Relaxed structures: InCoF6

In InCoF6, every In atom was replaced by Al, Ga or Y. Each began in the structure of InCoF6, and the atoms and the lattice relaxed within its symmetry.

YCoF6 (R-3), spin-polarized, relaxed in r2SCAN (doubtful: two programs disagree under PBEsol):
{"group": "R-3", "cell": {"a": 5.369, "c": 14.246}, "sites": [["Co", "3a", 0, 0, 0], ["F", "18f", 0.0255, 0.3993, 0.7446], ["Y", "3b", 0, 0, 0.5]]}

YCoF6 (R-3), spin-polarized, relaxed in PBEsol (doubtful: two programs disagree under PBEsol):
{"group": "R-3", "cell": {"a": 5.66, "c": 14.118}, "sites": [["Co", "3a", 0, 0, 0], ["F", "18f", 0.0216, 0.4563, 0.745], ["Y", "3b", 0, 0, 0.5]]}

YCoF6 (R-3), held on the lattice of InCoF6, spin-polarized, relaxed in r2SCAN (doubtful: two programs disagree under PBEsol):
{"group": "R-3", "cell": {"a": 5.103, "c": 13.907}, "sites": [["Co", "3a", 0, 0, 0], ["F", "18f", 0.0042, 0.3067, 0.9214], ["Y", "3b", 0, 0, 0.5]]}

YCoF6 (R-3), held on the lattice of InCoF6, spin-polarized, relaxed in PBEsol (doubtful: two programs disagree under PBEsol):
{"group": "R-3", "cell": {"a": 5.171, "c": 13.867}, "sites": [["Co", "3a", 0, 0, 0], ["F", "18f", 0.007, 0.7024, 0.079], ["Y", "3b", 0, 0, 0.5]]}
